Relaxed structures from a DFT study of H2S adsorbed on chlorinated monoclinic HfO2(-111), with 2.3 terminal Cl and 6.9 bridging Cl per nm²

They can include metastable forms and reference structures, such as a clean host or a free molecule. Learned potentials proposed many of the starting structures, and made any amorphous part.

A slab (Cl24H2Hf36O60S), relaxed in r2SCAN+rVV10 with the first 42 atoms held:
123
Lattice="11.8704 0 0 -4.9449 11.0328 0 0 0 28" pbc="T T F"
Cl 4.511 2.11 5
Cl -1.092 5.788 5.001
Cl 5.171 9.465 5
Cl -0.351 2.509 5.469
Cl 5.913 6.187 5.468
Cl 0.31 9.863 5.469
Cl 7.944 3.608 5.684
Cl 2.34 7.286 5.684
Cl -3.265 10.963 5.684
Cl 7.888 0.628 5.99
Cl 2.283 4.305 5.99
Cl -3.322 7.982 5.99
O 10.39 0.469 7.192
Hf 9.594 2.335 7.177
O 4.785 4.146 7.191
Hf 3.989 6.012 7.177
O -0.821 7.824 7.192
Hf -1.616 9.69 7.177
Hf 3.752 2.41 7.281
Hf -1.853 6.087 7.281
Hf 4.412 9.765 7.281
O 4.139 0.48 7.472
O -1.466 4.158 7.473
O 4.799 7.835 7.473
Hf 6.124 0.074 7.667
Hf 0.519 3.752 7.667
Hf 6.784 7.429 7.666
O 1.78 2.051 7.759
O 8.045 5.729 7.76
O 2.44 9.406 7.759
Hf 0.452 0.42 7.875
Hf 6.717 4.098 7.874
Hf 1.112 7.775 7.874
O 5.896 2.092 8.122
O 0.29 5.77 8.122
O 6.556 9.447 8.122
O -0.585 2.196 8.509
O 5.681 5.873 8.509
O 0.076 9.551 8.509
O 8.383 2.891 8.671
O 2.777 6.569 8.671
O -2.828 10.246 8.671
O 3.76 2.922 9.388
O -1.845 6.599 9.387
O 4.42 10.276 9.389
O 6.625 0.189 9.748
O 1.018 3.868 9.747
O 7.284 7.546 9.747
O 0.229 0.289 9.985
O 6.494 3.966 9.986
O 0.89 7.645 9.985
Hf 5.438 2.033 10.284
Hf -0.167 5.71 10.283
Hf 6.099 9.386 10.282
O 4.193 0.409 10.449
O 4.852 7.765 10.45
O -1.414 4.087 10.451
Hf -0.273 2.315 10.622
Hf 5.992 5.994 10.625
Hf 0.388 9.67 10.623
Hf 8.527 3.477 10.667
Hf 2.923 7.155 10.668
Hf -2.682 10.834 10.666
O 9.672 1.69 10.829
O 4.067 5.369 10.829
O -1.538 9.047 10.829
Hf 8.427 0.061 10.981
Hf 2.825 3.74 10.981
Hf -2.781 7.416 10.98
O 1.755 1.821 11.294
O 8.018 5.498 11.294
O 2.415 9.175 11.296
O 7.238 1.906 11.517
O 1.634 5.587 11.514
O -3.971 9.265 11.514
O 4.496 2.843 11.883
O -1.109 6.52 11.882
O 5.156 10.194 11.886
O -0.123 2.906 12.641
O 6.137 6.585 12.646
O 0.539 10.261 12.643
O -2.363 10.944 12.749
O 8.844 3.583 12.75
O 3.243 7.265 12.753
O 2.371 3.68 13.145
O -3.234 7.357 13.142
O 3.033 11.031 13.146
Hf 1.549 1.68 13.411
Hf 7.81 5.356 13.412
Hf 2.209 9.03 13.414
O 0.209 0.062 13.5
O 6.473 3.733 13.506
O 0.865 7.415 13.501
Hf 7.732 2.021 13.571
Hf 2.126 5.702 13.57
Hf -3.477 9.379 13.566
O 9.717 1.619 13.812
O 4.111 5.301 13.813
O -1.493 8.979 13.81
Hf 4.501 3.37 13.994
Hf -1.107 7.047 13.989
Hf 5.163 10.72 13.981
O 3.464 1.63 14.116
Hf -1.355 3.443 14.135
O -2.143 5.306 14.11
O 4.121 8.982 14.132
Hf -0.693 10.8 14.136
Hf 4.914 7.118 14.153
Cl 5.987 1.465 15.267
Cl 0.374 5.142 15.26
Cl 6.651 8.831 15.255
Cl 0.314 2.166 15.605
Cl 6.597 5.849 15.599
Cl 0.971 9.521 15.607
Cl 8.592 3.26 15.811
Cl 2.953 6.927 15.796
Cl -2.619 10.617 15.811
Cl 9.383 0.004 16.291
Cl 3.793 3.668 16.291
Cl -1.827 7.341 16.285
H 4.626 9.001 17.955
S 5.133 7.849 18.431
H 6.282 8.448 18.781

A slab (Cl24H2Hf36O60S), relaxed in r2SCAN+rVV10 with the first 42 atoms held:
123
Lattice="11.8704 0 0 -4.9449 11.0328 0 0 0 28" pbc="T T F"
Cl 4.511 2.11 5
Cl -1.092 5.788 5.001
Cl 5.171 9.465 5
Cl -0.351 2.509 5.469
Cl 5.913 6.187 5.468
Cl 0.31 9.863 5.469
Cl 7.944 3.608 5.684
Cl 2.34 7.286 5.684
Cl -3.265 10.963 5.684
Cl 7.888 0.628 5.99
Cl 2.283 4.305 5.99
Cl -3.322 7.982 5.99
O 10.39 0.469 7.192
Hf 9.594 2.335 7.177
O 4.785 4.146 7.191
Hf 3.989 6.012 7.177
O -0.821 7.824 7.192
Hf -1.616 9.69 7.177
Hf 3.752 2.41 7.281
Hf -1.853 6.087 7.281
Hf 4.412 9.765 7.281
O 4.139 0.48 7.472
O -1.466 4.158 7.473
O 4.799 7.835 7.473
Hf 6.124 0.074 7.667
Hf 0.519 3.752 7.667
Hf 6.784 7.429 7.666
O 1.78 2.051 7.759
O 8.045 5.729 7.76
O 2.44 9.406 7.759
Hf 0.452 0.42 7.875
Hf 6.717 4.098 7.874
Hf 1.112 7.775 7.874
O 5.896 2.092 8.122
O 0.29 5.77 8.122
O 6.556 9.447 8.122
O -0.585 2.196 8.509
O 5.681 5.873 8.509
O 0.076 9.551 8.509
O 8.383 2.891 8.671
O 2.777 6.569 8.671
O -2.828 10.246 8.671
O 3.76 2.921 9.388
O -1.846 6.599 9.389
O 4.42 10.276 9.388
O 6.624 0.19 9.748
O 1.019 3.868 9.747
O 7.284 7.545 9.748
O 0.229 0.289 9.986
O 6.495 3.966 9.985
O 0.89 7.644 9.985
Hf 5.439 2.031 10.283
Hf -0.168 5.711 10.284
Hf 6.098 9.387 10.284
O 4.192 0.409 10.451
O -1.413 4.087 10.451
O 4.852 7.764 10.452
Hf -0.273 2.315 10.622
Hf 5.993 5.993 10.623
Hf 0.388 9.67 10.623
Hf 8.527 3.477 10.667
Hf 2.922 7.154 10.667
Hf -2.683 10.832 10.667
O 9.672 1.692 10.828
O 4.067 5.368 10.829
O -1.538 9.047 10.828
Hf 8.43 0.061 10.982
Hf 2.822 3.739 10.98
Hf -2.781 7.417 10.982
O 1.754 1.82 11.295
O 8.02 5.498 11.296
O 2.415 9.174 11.296
O 7.238 1.908 11.516
O 1.633 5.586 11.517
O -3.972 9.264 11.517
O 4.496 2.841 11.884
O -1.109 6.521 11.884
O 5.158 10.198 11.883
O -0.123 2.906 12.642
O 6.142 6.581 12.644
O 0.536 10.258 12.641
O 8.845 3.587 12.75
O 3.239 7.261 12.752
O -2.366 10.941 12.751
O 7.975 0 13.145
O 2.37 3.679 13.144
O -3.235 7.356 13.146
Hf 1.545 1.677 13.412
Hf 7.813 5.355 13.412
Hf 2.206 9.033 13.413
O 0.207 0.057 13.51
O 6.473 3.739 13.504
O 0.868 7.412 13.509
Hf 7.731 2.022 13.57
Hf 2.126 5.699 13.572
Hf -3.479 9.377 13.573
O 9.716 1.623 13.806
O 4.111 5.298 13.815
O -1.494 8.978 13.808
Hf 4.5 3.365 13.983
Hf -1.105 7.047 13.993
Hf 5.159 10.725 13.995
O 3.457 1.63 14.119
Hf -1.354 3.443 14.136
O -2.141 5.306 14.115
Hf 4.911 7.12 14.138
O 4.124 8.983 14.112
Hf -0.694 10.8 14.136
Cl 5.979 1.468 15.251
Cl 0.381 5.144 15.267
Cl 6.645 8.82 15.267
Cl 0.311 2.167 15.606
Cl 6.578 5.842 15.61
Cl 0.975 9.528 15.606
Cl 8.587 3.256 15.809
Cl 2.985 6.939 15.813
Cl -2.619 10.612 15.812
Cl 3.776 3.664 16.291
Cl -1.823 7.343 16.287
Cl 4.44 11.022 16.285
H 5.874 3.194 18.037
S 6.622 2.3 18.706
H 5.573 1.933 19.459

A slab (Cl24H2Hf36O60S), relaxed in r2SCAN+rVV10 with the first 42 atoms held:
123
Lattice="11.8704 0 0 -4.9449 11.0328 0 0 0 28" pbc="T T F"
Cl 4.511 2.11 5
Cl -1.092 5.788 5.001
Cl 5.171 9.465 5
Cl -0.351 2.509 5.469
Cl 5.913 6.187 5.468
Cl 0.31 9.863 5.469
Cl 7.944 3.608 5.684
Cl 2.34 7.286 5.684
Cl -3.265 10.963 5.684
Cl 7.888 0.628 5.99
Cl 2.283 4.305 5.99
Cl -3.322 7.982 5.99
O 10.39 0.469 7.192
Hf 9.594 2.335 7.177
O 4.785 4.146 7.191
Hf 3.989 6.012 7.177
O -0.821 7.824 7.192
Hf -1.616 9.69 7.177
Hf 3.752 2.41 7.281
Hf -1.853 6.087 7.281
Hf 4.412 9.765 7.281
O 4.139 0.48 7.472
O -1.466 4.158 7.473
O 4.799 7.835 7.473
Hf 6.124 0.074 7.667
Hf 0.519 3.752 7.667
Hf 6.784 7.429 7.666
O 1.78 2.051 7.759
O 8.045 5.729 7.76
O 2.44 9.406 7.759
Hf 0.452 0.42 7.875
Hf 6.717 4.098 7.874
Hf 1.112 7.775 7.874
O 5.896 2.092 8.122
O 0.29 5.77 8.122
O 6.556 9.447 8.122
O -0.585 2.196 8.509
O 5.681 5.873 8.509
O 0.076 9.551 8.509
O 8.383 2.891 8.671
O 2.777 6.569 8.671
O -2.828 10.246 8.671
O 3.76 2.922 9.388
O -1.846 6.599 9.387
O 4.42 10.276 9.389
O 6.625 0.19 9.748
O 1.018 3.868 9.747
O 7.284 7.546 9.748
O 0.229 0.289 9.986
O 6.494 3.966 9.986
O 0.89 7.645 9.985
Hf 5.439 2.033 10.284
Hf -0.167 5.71 10.283
Hf 6.099 9.386 10.283
O 4.192 0.409 10.449
O 4.852 7.764 10.45
O -1.414 4.087 10.451
Hf -0.273 2.315 10.622
Hf 5.992 5.994 10.624
Hf 0.387 9.67 10.623
Hf 8.527 3.477 10.667
Hf 2.923 7.155 10.667
Hf -2.682 10.833 10.666
O 9.672 1.69 10.829
O 4.067 5.369 10.83
O -1.538 9.047 10.829
Hf 8.428 0.061 10.981
Hf 2.824 3.739 10.981
Hf -2.781 7.417 10.98
O 1.755 1.821 11.294
O 8.018 5.497 11.295
O 2.415 9.175 11.296
O 7.238 1.907 11.517
O 1.634 5.587 11.514
O -3.971 9.265 11.514
O 4.497 2.842 11.884
O -1.109 6.52 11.882
O 5.156 10.194 11.886
O -0.123 2.906 12.642
O 6.137 6.584 12.646
O 0.538 10.261 12.643
O -2.363 10.945 12.749
O 8.844 3.583 12.751
O 3.242 7.265 12.752
O 2.372 3.68 13.145
O -3.234 7.357 13.143
O 3.032 11.031 13.146
Hf 1.548 1.679 13.411
Hf 7.811 5.356 13.412
Hf 2.208 9.031 13.413
O 0.209 0.063 13.5
O 6.472 3.733 13.507
O 0.865 7.415 13.501
Hf 7.732 2.021 13.572
Hf 2.125 5.702 13.568
Hf -3.478 9.379 13.567
O 9.717 1.619 13.812
O 4.11 5.301 13.817
O -1.493 8.979 13.807
Hf 4.5 3.371 13.992
Hf -1.107 7.048 13.99
Hf 5.162 10.72 13.986
O 3.463 1.632 14.12
Hf -1.355 3.443 14.136
O -2.143 5.306 14.111
O 4.12 8.982 14.129
Hf -0.694 10.8 14.136
Hf 4.914 7.12 14.15
Cl 5.986 1.466 15.266
Cl 0.376 5.14 15.259
Cl 6.65 8.829 15.254
Cl 0.313 2.164 15.606
Cl 6.594 5.85 15.601
Cl 0.971 9.522 15.607
Cl 8.591 3.259 15.811
Cl 2.953 6.93 15.796
Cl -2.619 10.614 15.81
Cl 3.798 3.67 16.296
Cl -1.819 7.341 16.286
Cl 4.438 11.028 16.29
H 4.31 8.79 18.096
S 5.288 7.954 18.479
H 4.44 6.922 18.611

A slab (Cl24H2Hf36O60S), relaxed in r2SCAN+rVV10 with the first 42 atoms held:
123
Lattice="11.8704 0 0 -4.9449 11.0328 0 0 0 28" pbc="T T F"
Cl 4.511 2.11 5
Cl -1.092 5.788 5.001
Cl 5.171 9.465 5
Cl -0.351 2.509 5.469
Cl 5.913 6.187 5.468
Cl 0.31 9.863 5.469
Cl 7.944 3.608 5.684
Cl 2.34 7.286 5.684
Cl -3.265 10.963 5.684
Cl 7.888 0.628 5.99
Cl 2.283 4.305 5.99
Cl -3.322 7.982 5.99
O 10.39 0.469 7.192
Hf 9.594 2.335 7.177
O 4.785 4.146 7.191
Hf 3.989 6.012 7.177
O -0.821 7.824 7.192
Hf -1.616 9.69 7.177
Hf 3.752 2.41 7.281
Hf -1.853 6.087 7.281
Hf 4.412 9.765 7.281
O 4.139 0.48 7.472
O -1.466 4.158 7.473
O 4.799 7.835 7.473
Hf 6.124 0.074 7.667
Hf 0.519 3.752 7.667
Hf 6.784 7.429 7.666
O 1.78 2.051 7.759
O 8.045 5.729 7.76
O 2.44 9.406 7.759
Hf 0.452 0.42 7.875
Hf 6.717 4.098 7.874
Hf 1.112 7.775 7.874
O 5.896 2.092 8.122
O 0.29 5.77 8.122
O 6.556 9.447 8.122
O -0.585 2.196 8.509
O 5.681 5.873 8.509
O 0.076 9.551 8.509
O 8.383 2.891 8.671
O 2.777 6.569 8.671
O -2.828 10.246 8.671
O 3.76 2.921 9.389
O -1.845 6.599 9.389
O 4.42 10.276 9.387
O 6.624 0.191 9.748
O 1.02 3.868 9.748
O 7.283 7.545 9.747
O 0.229 0.289 9.985
O 6.494 3.967 9.985
O 0.889 7.644 9.986
Hf 5.439 2.032 10.283
Hf -0.167 5.71 10.284
Hf 6.098 9.387 10.283
O 4.192 0.409 10.449
O -1.413 4.087 10.45
O 4.851 7.764 10.45
Hf -0.273 2.315 10.623
Hf 5.992 5.993 10.622
Hf 0.387 9.671 10.624
Hf 8.528 3.478 10.666
Hf 2.922 7.154 10.667
Hf -2.682 10.833 10.667
O 9.672 1.692 10.829
O 4.067 5.368 10.829
O -1.538 9.046 10.83
Hf 8.43 0.061 10.98
Hf 2.823 3.738 10.982
Hf -2.781 7.417 10.981
O 1.755 1.819 11.296
O 8.02 5.498 11.294
O 2.413 9.175 11.295
O 7.239 1.91 11.514
O 1.633 5.584 11.517
O -3.972 9.264 11.513
O 4.496 2.839 11.886
O -1.109 6.52 11.885
O 5.156 10.197 11.881
O -0.122 2.906 12.643
O 6.142 6.584 12.642
O 0.532 10.261 12.646
O 8.848 3.59 12.749
O 3.239 7.261 12.751
O -2.363 10.942 12.752
O 7.976 0.002 13.142
O 2.372 3.676 13.146
O -3.233 7.357 13.145
Hf 1.547 1.675 13.413
Hf 7.813 5.357 13.411
Hf 2.206 9.033 13.412
O 0.204 0.059 13.501
O 6.474 3.741 13.5
O 0.867 7.411 13.507
Hf 7.733 2.024 13.566
Hf 2.127 5.698 13.572
Hf -3.48 9.379 13.568
O 9.717 1.624 13.808
O 4.112 5.297 13.811
O -1.495 8.979 13.817
Hf 4.502 3.365 13.987
Hf -1.105 7.048 13.992
Hf 5.157 10.725 13.989
O 3.46 1.627 14.128
Hf -1.355 3.445 14.136
O -2.143 5.309 14.121
Hf 4.91 7.12 14.135
O 4.121 8.984 14.112
Hf -0.691 10.798 14.151
Cl 5.991 1.473 15.252
Cl 0.381 5.143 15.266
Cl 6.64 8.817 15.259
Cl 0.31 2.167 15.607
Cl 6.578 5.842 15.606
Cl 0.988 9.527 15.602
Cl 8.591 3.258 15.81
Cl 2.986 6.935 15.812
Cl -2.654 10.606 15.795
Cl 3.781 3.671 16.291
Cl -1.807 7.347 16.297
Cl 4.446 11.019 16.286
H 3.555 1.372 18.169
S 4.611 0.599 18.471
H -1.1 10.541 18.631
